Relaxed surfaces of MoMnO4 (C2/m)

Miller indices refer to the conventional cell with roughly a = 10.5 Å, b = 9.5 Å, c = 7.2 Å, beta = 106.3°. A slab's termination, or an adsorbate's site, needn't be the most stable one. Unless it was free, the lattice is the bulk crystal's, which may come from another functional.

A (001) slab (16 Mn, 16 Mo and 64 O atoms), relaxed in r2SCAN+U with the first 28 atoms held:
96
Lattice="9.5278 0 0 0 10.5314 0 0 0 28.6042" pbc="T T F"
O 1.378 5.019 6.089
O 8.143 5.024 6.092
O 3.379 10.288 6.093
O 6.142 10.287 6.088
Mn 4.761 1.383 6.375
O 3.365 2.981 6.445
O 6.162 2.977 6.448
Mn 9.526 6.649 6.375
O 8.126 8.245 6.442
O 1.396 8.244 6.451
Mo 2.408 4.217 7.254
Mo 7.119 4.214 7.257
Mo 2.354 9.481 7.258
Mo 7.17 9.48 7.252
O 1.363 0.213 7.988
O 8.163 0.212 7.979
O 3.398 5.484 7.978
O 6.128 5.474 7.992
Mn -0.001 1.75 8.339
Mn 4.765 7.015 8.34
O 4.764 0.795 8.367
O 9.527 6.06 8.367
O 1.462 3.335 8.549
O 8.069 3.332 8.549
O 6.223 8.597 8.546
O 3.303 8.602 8.552
Mo 4.764 0.996 10.099
Mo 0 6.262 10.099
O 0.002 1.791 10.506
O 3.306 1.847 10.543
O 6.213 1.861 10.545
O 1.455 7.118 10.543
O 4.765 7.057 10.505
O 8.076 7.122 10.544
Mn 1.747 3.233 10.699
Mn 7.786 3.229 10.704
Mn 3.021 8.495 10.704
Mn 6.51 8.499 10.698
O 3.328 4.581 10.919
O 6.224 4.597 10.93
O 1.448 9.852 10.924
O 8.08 9.856 10.93
O 0.001 4.632 10.965
O 4.767 9.898 10.964
Mo 0.003 0.173 11.39
Mo 4.769 5.439 11.388
O 1.457 3.03 12.857
O 8.079 3.028 12.861
O 3.315 8.295 12.858
O 6.217 8.292 12.853
O 0.007 0.37 13.135
O 4.762 5.632 13.134
Mn 0.004 4.622 13.263
Mn 4.769 9.887 13.263
O 3.383 0.952 13.364
O 6.153 0.953 13.373
O 1.39 6.218 13.371
O 8.15 6.222 13.364
Mo 2.4 2.171 14.131
Mo 7.137 2.171 14.137
Mo 2.373 7.437 14.134
Mo 7.164 7.439 14.128
O 3.389 3.382 14.904
O 6.153 3.383 14.914
O 1.387 8.649 14.909
O 8.149 8.656 14.897
Mn 4.769 4.966 15.137
Mn 0.006 10.231 15.139
O 0.003 4.117 15.307
O 4.77 9.385 15.308
O 1.48 1.315 15.426
O 8.061 1.315 15.43
O 3.297 6.583 15.428
O 6.243 6.583 15.423
Mo 0.005 4.198 17.073
Mo 4.771 9.465 17.074
O 4.772 5.038 17.367
O 0.009 10.305 17.372
Mn 1.773 1.205 17.505
Mn 7.77 1.203 17.51
Mn 3.007 6.468 17.507
Mn 6.535 6.47 17.501
O 1.473 5.017 17.588
O 8.066 5.015 17.59
O 3.304 10.285 17.589
O 6.238 10.285 17.59
O 0.007 2.509 17.742
O 4.772 7.776 17.741
O 8.055 7.777 17.941
O 3.289 2.515 17.96
O 6.256 2.517 17.964
O 1.493 7.781 17.951
Mo 4.771 3.419 18.327
Mo 0.007 8.678 18.321
O 4.769 3.837 19.966
O 0.001 9.078 19.965
